Relaxed structures: I4/mmm K2HgO2(101) on P42/mnm TiO2(100)

2 cells of K2HgO2(101) on 4 of TiO2(100), with [11-1] along [01-2]; the film is strained by −0.1% and −2.9% in the plane and +1.8% along its normal. The learned potential PET-MAD placed the film on the substrate, for up to three pairs of terminations. DFT then relaxed up to 6 Å on each side of the interface, with the rest of the substrate held and the rest of the film rigid, and the same atoms of each slab alone.

The interface (10 Hg, 20 K, 84 O and 32 Ti atoms), relaxed in r2SCAN+rVV10:
146
Lattice="5.9148 4.5875 0 -5.9148 4.5875 0 0 0 51.2" pbc="T T F"
O -0.002 1.715 6.704
O -2.959 6.302 6.704
O -0.002 6.302 6.704
O 2.956 6.302 6.704
Ti -1.482 2.211 7.679
Ti 1.475 2.211 7.679
Ti -1.482 6.798 7.679
Ti 1.475 6.798 7.679
O -2.955 3.413 8.461
O 0.003 3.413 8.461
O 2.96 3.413 8.461
O 0.003 8 8.461
O -4.435 5.592 9.047
O -1.478 5.592 9.047
O 1.48 5.592 9.047
O 4.437 5.592 9.047
Ti -2.967 4.555 9.921
Ti -0.01 4.555 9.921
Ti 2.948 4.555 9.921
Ti -0.01 9.142 9.921
O -4.437 3.74 10.815
O -1.479 3.74 10.815
O 1.478 3.74 10.815
O 4.436 3.74 10.815
O 0.001 1.45 11.329
O -2.957 6.037 11.329
O 0 6.037 11.329
O 2.958 6.037 11.329
Ti -1.479 2.294 12.234
Ti 1.479 2.294 12.234
Ti -1.479 6.881 12.234
Ti 1.479 6.881 12.234
O -2.957 3.192 13.132
O 0 3.192 13.132
O 2.957 3.192 13.132
O 0 7.779 13.132
O -4.436 5.485 13.63
O -1.479 5.485 13.63
O 1.479 5.485 13.63
O 4.436 5.485 13.63
Ti 0 0 14.528
Ti -2.957 4.588 14.528
Ti 0 4.588 14.528
Ti 2.957 4.588 14.528
O -4.436 3.689 15.426
O -1.479 3.69 15.426
O 1.479 3.689 15.426
O 4.436 3.689 15.426
O 0 1.396 15.924
O -2.957 5.983 15.924
O 0 5.983 15.924
O 2.957 5.983 15.924
Ti -1.479 2.294 16.822
Ti 1.479 2.294 16.822
Ti -1.479 6.881 16.822
Ti 1.479 6.881 16.822
O -2.957 3.192 17.72
O 0 3.192 17.72
O 2.957 3.192 17.72
O 0 7.779 17.72
O -4.436 5.485 18.217
O -1.479 5.485 18.217
O 1.479 5.485 18.217
O 4.436 5.485 18.217
Ti 0 0 19.115
Ti -2.957 4.588 19.115
Ti 0 4.588 19.115
Ti 2.957 4.588 19.115
O -4.433 3.731 20.028
O -1.477 3.727 20.035
O 1.476 3.726 20.037
O 4.434 3.733 20.024
O -2.968 6.019 20.544
O 0.003 6.031 20.529
O 2.959 6.02 20.542
O 0.004 1.419 20.558
Ti -1.482 2.268 21.424
Ti 1.482 2.264 21.431
Ti -1.478 6.868 21.414
Ti 1.476 6.877 21.407
O -2.945 3.296 22.322
O 0 3.282 22.326
O 2.949 3.3 22.323
O -0.007 7.899 22.311
O -1.472 5.685 22.847
O -4.427 5.689 22.936
O 1.47 5.696 22.864
O 4.429 5.691 22.91
Ti 0.002 4.547 23.622
Ti -2.971 4.502 23.687
Ti 2.962 4.541 23.655
Ti 0.002 9.083 23.696
O -4.441 3.927 24.638
O 4.41 3.988 24.681
O 1.478 4.106 24.709
O -1.452 4.151 24.707
K 3.06 2.685 26.889
K 0.018 4.749 27.073
O -4.262 5.334 27.782
O -1.393 2.927 28.028
Hg 0.473 8.406 28.107
Hg 3.331 6.015 28.28
O -0.73 6.892 28.542
O 2.143 4.484 28.651
K 0.685 2.488 29.523
K -2.284 4.886 29.477
K 3.804 3.568 30.683
K 0.818 5.879 30.689
O -0.66 3.827 31.461
O -3.6 6.103 31.471
Hg -1.871 2.377 32.005
Hg -4.813 4.657 32.02
O 2.825 5.519 32.558
O -0.132 7.813 32.558
K 1.393 3.38 33.157
K -1.564 5.673 33.157
K 4.408 4.376 34.513
K 1.451 6.67 34.513
O 0.022 4.528 35.114
O -2.935 6.821 35.114
Hg -1.221 3.136 35.728
Hg -4.179 5.429 35.728
O 3.452 6.329 36.343
O 0.494 8.623 36.343
K 2.02 4.19 36.943
K -0.937 6.484 36.943
K 5.035 5.186 38.298
K 2.078 7.48 38.298
O 3.606 3.044 38.899
O 0.649 5.338 38.899
Hg -0.595 3.946 39.514
Hg -3.552 6.239 39.514
O -1.815 2.486 40.045
O -4.773 4.78 40.045
K 2.647 5.016 40.78
K -0.31 7.31 40.78
K -0.182 1.486 42
K -3.139 3.779 42
O 4.258 4.043 42.903
O 1.3 6.337 42.903
Hg 3.036 2.524 43.327
Hg 0.079 4.818 43.327
O -1.127 3.331 43.666
O -4.084 5.625 43.666
K 3.411 6.012 44.443
K 0.454 8.305 44.443

The strained slab of I4/mmm K2HgO2(101) alone (10 Hg, 20 K and 20 O atoms), relaxed in r2SCAN+rVV10:
50
Lattice="5.9148 4.5875 0 -5.9148 4.5875 0 0 0 30.72" pbc="T T F"
K 3.006 2.565 6.696
K 0.049 4.859 6.697
O -1.34 2.976 7.454
O -4.297 5.27 7.453
Hg 3.38 6.069 7.788
Hg 0.423 8.363 7.787
O 2.165 4.542 8.18
O -0.792 6.836 8.18
K 0.658 2.509 9.118
K -2.299 4.802 9.118
K 3.778 3.58 10.313
K 0.82 5.875 10.314
O -0.658 3.815 11.067
O -3.616 6.108 11.067
Hg -1.871 2.369 11.627
Hg -4.828 4.662 11.627
O 2.818 5.519 12.177
O -0.14 7.813 12.177
K 1.386 3.38 12.776
K -1.571 5.673 12.776
K 4.401 4.376 14.132
K 1.443 6.67 14.132
O 0.015 4.527 14.733
O -2.943 6.821 14.733
Hg -1.229 3.135 15.347
Hg -4.186 5.429 15.347
O 3.444 6.329 15.962
O 0.487 8.623 15.962
K 2.012 4.19 16.562
K -0.945 6.483 16.562
K 5.027 5.186 17.917
K 2.07 7.48 17.917
O 3.599 3.044 18.518
O 0.641 5.338 18.518
Hg -0.602 3.945 19.133
Hg -3.56 6.239 19.133
O -1.823 2.486 19.664
O -4.78 4.78 19.664
K 2.64 5.016 20.399
K -0.318 7.31 20.399
K -0.189 1.485 21.619
K -3.147 3.779 21.619
O 4.25 4.043 22.521
O 1.293 6.337 22.521
Hg 3.029 2.524 22.946
Hg 0.071 4.817 22.946
O -1.134 3.331 23.285
O -4.092 5.625 23.285
K 3.403 6.011 24.062
K 0.446 8.305 24.062
